Relaxed structures from a DFT study of Ti on Ga's site at the threading edge (a-type) dislocation in GaN (P63mc)

They can include metastable forms and reference structures, such as a clean host or a free molecule. Learned potentials proposed many of the starting structures, and made any amorphous part.

The defect in the dipole's cell (Ga339N340Ti, net moment 1 μB), relaxed in r2SCAN:
680
Lattice="27.1054 0 -0.0001 1.511 27.6512 -0.0001 0 0 10.3674" pbc="T T T"
Ga 19.521 1.549 -0.001
Ga 16.19 1.609 0
Ga 22.86 1.601 0
Ga 12.819 1.77 0.001
Ga 26.25 1.757 0.001
Ga 2.557 1.941 0.001
Ga 9.426 1.951 0.001
Ga 4.122 4.739 0.002
Ga 7.866 4.756 0.002
Ga 19.522 7.01 -0.001
Ga 17.973 9.803 0.002
Ga 21.073 9.77 0.001
Ga 24.165 9.85 0.001
Ga 14.909 9.94 0.002
Ga 27.193 10.046 0
Ga 11.894 10.129 0.002
Ga 19.518 12.539 0.002
Ga 22.58 12.563 0
Ga 16.493 12.687 0.002
Ga 13.499 12.894 0.003
Ga 10.525 13.123 0.002
Ga 4.45 13.267 -0.001
Ga 7.513 13.286 0.001
Ga 15.075 15.662 0.004
Ga 12.077 15.862 0.005
Ga 2.895 15.975 0.002
Ga 9.044 16.015 0.005
Ga 5.968 16.056 0.003
Ga 16.728 18.414 0.009
Ga 25.332 18.482 0.002
Ga 13.694 18.605 0.009
Ga 1.275 18.686 0.003
Ga 10.619 18.748 0.007
Ga 4.379 18.798 0.004
Ga 7.506 18.817 0.005
Ga 2.667 21.495 0
Ga 9.113 21.546 0.003
Ga 12.328 21.452 0.004
Ga 5.896 21.563 0.002
Ga 21.038 23.694 0.003
Ga 17.521 23.895 0.005
Ga 24.556 23.916 0.004
Ga 14.135 24.081 0.005
Ga 27.959 24.109 0.001
Ga 10.803 24.233 0.003
Ga 4.203 24.251 0.001
Ga 7.506 24.291 0.002
Ga 19.347 26.487 0.001
Ga 22.722 26.49 0
Ga 15.938 26.662 0.004
Ga 26.145 26.669 0.003
Ga 2.448 26.85 0.002
Ga 12.55 26.843 0.003
Ga 5.837 27.001 0.001
Ga 9.174 26.999 0.001
N 17.975 9.809 1.947
N 21.076 9.774 1.945
N 14.904 9.949 1.949
N 24.169 9.856 1.944
N 11.877 10.144 1.947
N 27.209 10.055 1.943
N 3.034 10.378 1.924
N 8.942 10.419 1.926
N 5.987 10.652 1.902
N 19.523 12.551 1.937
N 22.572 12.575 1.935
N 16.5 12.696 1.943
N 25.579 12.777 1.938
N 13.507 12.914 1.947
N 1.434 13.07 1.937
N 10.531 13.136 1.941
N 4.437 13.295 1.93
N 7.525 13.315 1.932
N 21.035 15.273 1.918
N 18.042 15.413 1.93
N 24.016 15.475 1.925
N 15.081 15.682 1.948
N 26.971 15.787 1.939
N 12.085 15.88 1.947
N 2.885 15.992 1.94
N 9.056 16.032 1.943
N 5.969 16.07 1.941
N 19.581 18.061 1.882
N 22.459 18.116 1.881
N 16.699 18.432 1.949
N 25.358 18.504 1.94
N 1.288 18.7 1.943
N 4.385 18.805 1.947
N 7.509 18.824 1.948
N 10.619 18.76 1.95
N 18.633 21.152 1.914
N 23.475 21.184 1.9
N 15.483 21.304 1.946
N 26.612 21.359 1.935
N 2.697 21.494 1.95
N 19.522 1.526 1.965
N 16.193 1.583 1.967
N 22.858 1.572 1.966
N 12.817 1.746 1.966
N 26.253 1.73 1.965
N 2.563 1.917 1.968
N 9.421 1.93 1.969
N 5.996 2.094 1.975
N 17.882 4.274 1.961
N 21.164 4.261 1.96
N 24.472 4.334 1.961
N 14.587 4.368 1.963
N 0.731 4.498 1.964
N 11.243 4.535 1.966
N 4.169 4.712 1.973
N 7.818 4.73 1.974
N 19.523 7.005 1.954
N 22.732 7.028 1.954
N 16.322 7.069 1.956
N 25.954 7.144 1.955
N 13.12 7.209 1.957
N 2.092 7.363 1.952
N 9.892 7.413 1.955
N 5.211 7.799 1.952
N 6.779 7.809 1.953
N 13.681 18.623 1.95
N 9.11 21.544 1.955
N 12.303 21.455 1.954
N 5.905 21.559 1.953
N 21.033 23.63 1.986
N 17.507 23.881 1.972
N 24.575 23.902 1.968
N 14.126 24.067 1.965
N 27.973 24.093 1.961
N 4.208 24.234 1.961
N 10.802 24.219 1.963
N 7.508 24.278 1.962
N 19.351 26.453 1.973
N 22.717 26.455 1.972
N 15.937 26.636 1.968
N 26.148 26.64 1.966
N 2.451 26.824 1.964
N 12.55 26.82 1.966
N 5.835 26.977 1.967
N 9.179 26.976 1.968
Ga 17.851 0.667 2.593
Ga 21.194 0.667 2.592
Ga 14.47 0.827 2.594
Ga 24.589 0.827 2.593
Ga 0.892 1.008 2.595
Ga 11.082 1.009 2.595
Ga 4.31 1.179 2.592
Ga 7.679 1.18 2.593
Ga 16.218 3.434 2.593
Ga 19.521 3.375 2.593
Ga 22.83 3.42 2.592
Ga 12.881 3.588 2.594
Ga 26.186 3.568 2.593
Ga 2.484 3.757 2.598
Ga 9.498 3.773 2.598
Ga 5.995 3.973 2.598
Ga 17.908 6.118 2.593
Ga 21.135 6.103 2.593
Ga 14.685 6.213 2.593
Ga 24.373 6.175 2.592
Ga 0.529 6.334 2.591
Ga 11.448 6.377 2.592
Ga 3.818 6.535 2.593
Ga 8.174 6.556 2.595
Ga 19.519 8.843 2.595
Ga 16.4 8.91 2.597
Ga 22.649 8.865 2.595
Ga 25.757 8.98 2.596
Ga 13.321 9.053 2.597
Ga 1.699 9.188 2.597
Ga 10.29 9.246 2.598
Ga 4.609 9.556 2.59
Ga 7.377 9.571 2.591
Ga 17.976 11.64 2.596
Ga 21.057 11.602 2.593
Ga 24.133 11.687 2.593
Ga 14.94 11.791 2.596
Ga 27.151 11.897 2.592
Ga 11.943 11.995 2.595
Ga 3.006 12.199 2.592
Ga 8.971 12.24 2.594
Ga 5.986 12.408 2.593
Ga 19.506 14.362 2.593
Ga 22.58 14.387 2.59
Ga 16.489 14.525 2.595
Ga 25.582 14.609 2.589
Ga 13.519 14.762 2.596
Ga 1.436 14.901 2.592
Ga 10.526 14.968 2.595
Ga 4.445 15.099 2.595
Ga 7.505 15.119 2.596
Ga 21.05 17.049 2.585
Ga 18.039 17.214 2.604
Ga 24.015 17.288 2.593
Ga 15.12 17.527 2.598
Ga 26.939 17.623 2.593
Ga 12.108 17.718 2.597
Ga 2.864 17.815 2.594
Ga 5.952 17.891 2.595
Ga 9.049 17.856 2.596
Ti 19.801 19.816 2.619
Ga 22.325 19.886 2.633
Ga 16.943 20.258 2.614
Ga 25.135 20.33 2.594
Ga 1.143 20.526 2.587
Ga 13.838 20.457 2.591
Ga 4.319 20.632 2.59
Ga 10.681 20.591 2.592
Ga 7.504 20.653 2.592
Ga 19.156 22.933 2.608
Ga 22.93 22.931 2.602
Ga 15.747 23.124 2.594
Ga 26.341 23.168 2.589
Ga 2.576 23.32 2.589
Ga 12.422 23.285 2.592
Ga 5.869 23.391 2.591
Ga 9.141 23.378 2.592
Ga 21.036 25.538 2.593
Ga 17.595 25.72 2.593
Ga 24.482 25.733 2.592
Ga 14.199 25.901 2.594
Ga 27.896 25.922 2.592
Ga 4.173 26.072 2.592
Ga 7.506 26.119 2.592
Ga 10.833 26.06 2.593
N 19.59 19.754 4.384
N 17.912 6.122 4.547
N 21.128 6.109 4.546
N 14.71 6.213 4.546
N 24.348 6.18 4.545
N 0.447 6.326 4.541
N 11.532 6.364 4.543
N 3.561 6.493 4.522
N 8.437 6.513 4.523
N 19.516 8.838 4.539
N 16.402 8.9 4.54
N 22.643 8.86 4.538
N 13.337 9.035 4.539
N 25.741 8.967 4.536
N 1.663 9.166 4.532
N 10.331 9.222 4.535
N 4.538 9.539 4.502
N 7.452 9.555 4.503
N 17.966 11.625 4.535
N 21.055 11.591 4.532
N 24.139 11.671 4.531
N 14.929 11.769 4.537
N 27.161 11.875 4.532
N 11.937 11.973 4.538
N 3.004 12.192 4.523
N 8.976 12.232 4.526
N 5.988 12.37 4.513
N 19.496 14.345 4.524
N 22.587 14.371 4.52
N 16.469 14.499 4.532
N 25.603 14.581 4.526
N 13.504 14.738 4.539
N 1.45 14.886 4.53
N 10.516 14.953 4.536
N 4.455 15.08 4.528
N 7.498 15.101 4.53
N 21.031 17.035 4.496
N 18.016 17.185 4.524
N 24.032 17.249 4.513
N 15.108 17.507 4.54
N 26.947 17.607 4.533
N 12.098 17.703 4.542
N 2.871 17.803 4.536
N 9.041 17.844 4.54
N 5.952 17.882 4.538
N 22.355 19.824 4.466
N 25.146 20.335 4.539
N 1.153 20.527 4.542
N 13.814 20.453 4.548
N 4.321 20.635 4.544
N 10.67 20.589 4.547
N 7.501 20.655 4.546
N 17.848 0.688 4.561
N 21.195 0.69 4.56
N 14.469 0.854 4.558
N 24.589 0.859 4.556
N 0.892 1.041 4.558
N 11.082 1.037 4.559
N 4.315 1.214 4.563
N 7.674 1.213 4.564
N 16.219 3.449 4.554
N 19.52 3.39 4.554
N 22.828 3.439 4.553
N 12.888 3.604 4.555
N 26.178 3.589 4.553
N 2.471 3.773 4.561
N 9.511 3.785 4.562
N 5.996 4.033 4.574
N 16.894 20.273 4.557
N 19.157 22.924 4.573
N 22.912 22.964 4.567
N 15.743 23.148 4.563
N 26.338 23.194 4.557
N 2.576 23.342 4.553
N 12.419 23.303 4.557
N 5.868 23.407 4.553
N 9.138 23.393 4.554
N 21.032 25.554 4.569
N 17.593 25.746 4.56
N 24.481 25.768 4.558
N 14.196 25.934 4.558
N 27.897 25.958 4.556
N 4.177 26.103 4.557
N 7.506 26.143 4.557
N 10.827 26.087 4.559
Ga 4.884 7.717 5.087
Ga 7.109 7.731 5.088
Ga 19.521 1.547 5.183
Ga 16.19 1.608 5.184
Ga 22.86 1.599 5.183
Ga 12.818 1.772 5.185
Ga 26.251 1.76 5.184
Ga 2.558 1.943 5.185
Ga 9.424 1.953 5.185
Ga 5.995 2.129 5.182
Ga 17.883 4.288 5.183
Ga 21.162 4.276 5.182
Ga 14.593 4.382 5.181
Ga 24.464 4.352 5.181
Ga 0.711 4.512 5.179
Ga 11.262 4.546 5.179
Ga 4.122 4.74 5.185
Ga 7.866 4.757 5.186
Ga 19.522 7.009 5.183
Ga 22.719 7.033 5.182
Ga 16.334 7.07 5.183
Ga 25.909 7.145 5.18
Ga 13.166 7.205 5.181
Ga 1.946 7.353 5.18
Ga 10.042 7.401 5.181
Ga 17.973 9.801 5.186
Ga 21.073 9.77 5.185
Ga 24.164 9.849 5.185
Ga 14.907 9.935 5.187
Ga 27.195 10.043 5.184
Ga 11.893 10.128 5.186
Ga 3.011 10.376 5.179
Ga 8.967 10.415 5.181
Ga 5.989 10.575 5.169
Ga 19.518 12.539 5.186
Ga 22.578 12.565 5.185
Ga 16.486 12.675 5.188
Ga 25.593 12.758 5.183
Ga 13.496 12.891 5.186
Ga 1.444 13.057 5.182
Ga 10.524 13.122 5.186
Ga 4.451 13.266 5.183
Ga 7.512 13.286 5.184
Ga 21.036 15.263 5.179
Ga 18.026 15.387 5.191
Ga 24.035 15.452 5.183
Ga 15.066 15.657 5.186
Ga 26.984 15.768 5.18
Ga 12.071 15.861 5.189
Ga 2.898 15.974 5.185
Ga 9.042 16.013 5.188
Ga 5.968 16.055 5.186
Ga 19.582 18.053 5.182
Ga 22.454 18.113 5.173
Ga 16.69 18.416 5.181
Ga 25.351 18.488 5.17
Ga 13.672 18.607 5.191
Ga 1.289 18.688 5.185
Ga 10.609 18.748 5.19
Ga 4.385 18.798 5.187
Ga 7.504 18.817 5.188
Ga 18.595 21.118 5.175
Ga 23.424 21.148 5.174
Ga 15.439 21.315 5.203
Ga 26.617 21.362 5.191
Ga 2.7 21.501 5.186
Ga 9.102 21.549 5.188
Ga 12.286 21.459 5.19
Ga 5.903 21.565 5.187
Ga 21.042 23.662 5.194
Ga 17.497 23.909 5.191
Ga 24.576 23.931 5.188
Ga 14.118 24.097 5.189
Ga 27.974 24.123 5.185
Ga 10.796 24.239 5.187
Ga 4.209 24.256 5.185
Ga 7.506 24.295 5.186
Ga 19.346 26.48 5.184
Ga 22.722 26.484 5.183
Ga 15.933 26.667 5.188
Ga 26.15 26.675 5.186
Ga 12.545 26.85 5.187
Ga 2.452 26.856 5.186
Ga 5.838 27.004 5.185
Ga 9.173 27.002 5.185
N 19.521 1.526 7.149
N 22.857 1.572 7.149
N 26.253 1.73 7.149
N 17.882 4.274 7.145
N 21.164 4.261 7.144
N 24.471 4.334 7.145
N 14.587 4.369 7.146
N 0.731 4.498 7.148
N 11.242 4.536 7.149
N 19.523 7.006 7.138
N 22.732 7.028 7.138
N 16.323 7.07 7.14
N 25.954 7.144 7.138
N 13.12 7.21 7.141
N 2.092 7.362 7.137
N 9.892 7.413 7.139
N 5.211 7.799 7.136
N 6.779 7.809 7.137
N 17.976 9.811 7.131
N 21.076 9.776 7.129
N 14.904 9.95 7.133
N 24.169 9.857 7.128
N 11.877 10.143 7.131
N 27.21 10.053 7.127
N 3.034 10.378 7.108
N 8.942 10.418 7.11
N 5.987 10.652 7.085
N 19.523 12.556 7.121
N 22.571 12.58 7.119
N 16.499 12.698 7.129
N 25.581 12.774 7.123
N 13.507 12.913 7.131
N 1.435 13.068 7.12
N 10.531 13.135 7.125
N 4.437 13.294 7.114
N 7.525 13.315 7.116
N 21.034 15.289 7.099
N 18.04 15.419 7.123
N 24.023 15.47 7.116
N 15.078 15.682 7.131
N 26.975 15.784 7.122
N 12.083 15.879 7.131
N 2.887 15.992 7.124
N 9.055 16.032 7.127
N 5.969 16.07 7.125
N 19.567 18.104 7.091
N 22.486 18.123 7.09
N 16.68 18.438 7.124
N 25.371 18.501 7.113
N 13.673 18.623 7.135
N 1.293 18.7 7.127
N 4.387 18.805 7.131
N 7.509 18.824 7.133
N 10.616 18.76 7.134
N 18.547 21.151 7.116
N 23.502 21.179 7.12
N 26.616 21.355 7.143
N 2.699 21.493 7.139
N 9.107 21.544 7.141
N 12.294 21.455 7.143
N 5.905 21.559 7.139
N 14.121 24.072 7.15
N 27.973 24.094 7.146
N 4.208 24.234 7.146
N 10.8 24.22 7.148
N 7.507 24.278 7.146
N 2.45 26.824 7.149
N 16.193 1.584 7.15
N 12.817 1.748 7.15
N 2.563 1.917 7.152
N 9.421 1.93 7.153
N 5.995 2.095 7.159
N 4.169 4.712 7.157
N 7.818 4.73 7.158
N 15.453 21.309 7.155
N 21.031 23.626 7.165
N 17.496 23.887 7.155
N 24.577 23.906 7.152
N 19.349 26.453 7.156
N 22.716 26.454 7.155
N 15.935 26.639 7.152
N 26.148 26.641 7.15
N 12.549 26.822 7.151
N 5.834 26.977 7.151
N 9.178 26.977 7.152
Ga 19.91 19.944 7.626
Ga 22.15 19.96 7.627
Ga 21.038 17.087 7.743
Ga 17.851 0.667 7.776
Ga 21.193 0.666 7.775
Ga 14.47 0.828 7.778
Ga 24.589 0.827 7.777
Ga 0.892 1.008 7.779
Ga 11.082 1.01 7.78
Ga 4.31 1.179 7.776
Ga 7.679 1.18 7.777
Ga 16.218 3.434 7.776
Ga 19.521 3.375 7.776
Ga 22.83 3.42 7.776
Ga 12.881 3.589 7.777
Ga 26.186 3.568 7.777
Ga 2.484 3.757 7.781
Ga 9.498 3.773 7.782
Ga 5.995 3.973 7.782
Ga 17.908 6.118 7.777
Ga 21.134 6.104 7.777
Ga 14.686 6.213 7.777
Ga 24.373 6.175 7.776
Ga 0.528 6.334 7.775
Ga 11.448 6.377 7.776
Ga 3.818 6.535 7.777
Ga 8.174 6.556 7.779
Ga 19.519 8.844 7.779
Ga 16.4 8.911 7.78
Ga 22.649 8.866 7.778
Ga 25.756 8.98 7.779
Ga 13.322 9.053 7.781
Ga 1.7 9.188 7.781
Ga 10.29 9.246 7.782
Ga 4.61 9.555 7.774
Ga 7.377 9.571 7.775
Ga 17.977 11.643 7.779
Ga 21.057 11.605 7.777
Ga 24.131 11.689 7.776
Ga 14.94 11.793 7.781
Ga 27.152 11.896 7.776
Ga 11.943 11.995 7.778
Ga 3.006 12.199 7.776
Ga 8.971 12.24 7.778
Ga 5.986 12.407 7.777
Ga 19.51 14.373 7.774
Ga 22.575 14.397 7.77
Ga 16.491 14.531 7.78
Ga 25.585 14.607 7.773
Ga 13.518 14.762 7.778
Ga 1.438 14.9 7.774
Ga 10.525 14.967 7.779
Ga 4.446 15.098 7.778
Ga 7.505 15.119 7.779
Ga 18.045 17.244 7.763
Ga 24.02 17.294 7.76
Ga 15.118 17.529 7.778
Ga 26.942 17.623 7.77
Ga 12.105 17.717 7.78
Ga 2.866 17.814 7.777
Ga 5.953 17.89 7.779
Ga 9.047 17.855 7.78
Ga 16.948 20.26 7.777
Ga 25.114 20.316 7.77
Ga 1.142 20.523 7.777
Ga 13.829 20.454 7.784
Ga 4.319 20.632 7.777
Ga 10.677 20.59 7.779
Ga 7.503 20.652 7.778
Ga 19.146 22.91 7.763
Ga 22.926 22.928 7.769
Ga 15.744 23.127 7.777
Ga 26.337 23.166 7.771
Ga 2.574 23.32 7.774
Ga 12.421 23.286 7.776
Ga 5.868 23.391 7.776
Ga 9.14 23.378 7.777
Ga 21.033 25.534 7.77
Ga 17.594 25.719 7.778
Ga 24.481 25.733 7.777
Ga 14.198 25.904 7.779
Ga 27.895 25.921 7.777
Ga 4.173 26.072 7.776
Ga 7.506 26.12 7.776
Ga 10.832 26.06 7.777
N 17.847 0.692 9.744
N 21.197 0.694 9.743
N 14.47 0.85 9.742
N 24.587 0.855 9.74
N 0.89 1.036 9.742
N 11.084 1.032 9.744
N 4.314 1.212 9.747
N 7.675 1.21 9.748
N 19.52 3.392 9.737
N 22.829 3.44 9.737
N 16.218 3.45 9.738
N 12.889 3.603 9.739
N 26.178 3.587 9.737
N 2.471 3.771 9.745
N 9.512 3.783 9.746
N 17.912 6.123 9.73
N 21.128 6.11 9.73
N 14.71 6.213 9.73
N 24.348 6.181 9.728
N 0.447 6.325 9.725
N 11.533 6.364 9.727
N 3.561 6.493 9.706
N 8.437 6.513 9.707
N 19.515 8.839 9.723
N 16.402 8.902 9.724
N 22.643 8.86 9.722
N 13.339 9.038 9.723
N 25.741 8.968 9.719
N 1.661 9.168 9.716
N 10.332 9.222 9.719
N 4.538 9.54 9.686
N 7.452 9.556 9.687
N 17.966 11.627 9.718
N 21.056 11.592 9.716
N 24.14 11.672 9.714
N 14.935 11.777 9.722
N 27.157 11.881 9.716
N 11.94 11.975 9.722
N 3.003 12.193 9.707
N 8.977 12.233 9.71
N 5.988 12.371 9.697
N 19.498 14.345 9.706
N 22.588 14.368 9.703
N 16.487 14.521 9.718
N 25.591 14.597 9.712
N 13.513 14.744 9.723
N 1.445 14.89 9.714
N 10.52 14.956 9.72
N 4.453 15.082 9.712
N 7.499 15.102 9.714
N 21.041 17.007 9.663
N 18.075 17.241 9.697
N 23.996 17.292 9.693
N 15.142 17.517 9.726
N 26.926 17.613 9.716
N 12.114 17.706 9.727
N 2.861 17.806 9.72
N 9.046 17.847 9.724
N 5.95 17.884 9.722
N 20.251 19.861 9.72
N 21.822 19.875 9.699
N 17.122 20.25 9.736
N 24.955 20.307 9.725
N 13.891 20.45 9.741
N 28.196 20.523 9.732
N 4.303 20.635 9.731
N 10.696 20.59 9.735
N 7.503 20.655 9.732
N 19.203 22.94 9.74
N 22.867 22.961 9.742
N 15.775 23.133 9.746
N 26.31 23.179 9.738
N 2.564 23.336 9.737
N 12.432 23.297 9.741
N 5.866 23.405 9.736
N 9.142 23.39 9.738
N 21.033 25.573 9.75
N 17.601 25.739 9.747
N 24.473 25.758 9.744
N 14.203 25.923 9.744
N 27.89 25.947 9.741
N 4.175 26.098 9.741
N 7.506 26.14 9.741
N 10.831 26.082 9.743
N 5.996 4.032 9.758
Ga 4.884 7.717 10.271
Ga 7.11 7.731 10.272
Ga 19.648 18.087 10.321
Ga 22.416 18.119 10.333
Ga 18.848 21.115 10.341
Ga 23.221 21.133 10.349
Ga 5.995 2.127 10.366
Ga 17.882 4.288 10.366
Ga 21.162 4.277 10.366
Ga 14.593 4.383 10.365
Ga 24.465 4.353 10.364
Ga 0.711 4.512 10.362
Ga 11.263 4.545 10.363
Ga 22.719 7.033 10.365
Ga 16.334 7.071 10.366
Ga 25.91 7.146 10.363
Ga 13.166 7.207 10.364
Ga 1.945 7.354 10.364
Ga 10.042 7.401 10.365
Ga 3.011 10.377 10.363
Ga 8.967 10.416 10.365
Ga 5.989 10.576 10.352
Ga 25.588 12.766 10.366
Ga 1.443 13.059 10.366
Ga 21.038 15.253 10.362
Ga 18.049 15.415 10.365
Ga 24.019 15.469 10.36
Ga 26.981 15.771 10.366
Ga 15.563 21.291 10.366
Ga 26.518 21.341 10.358
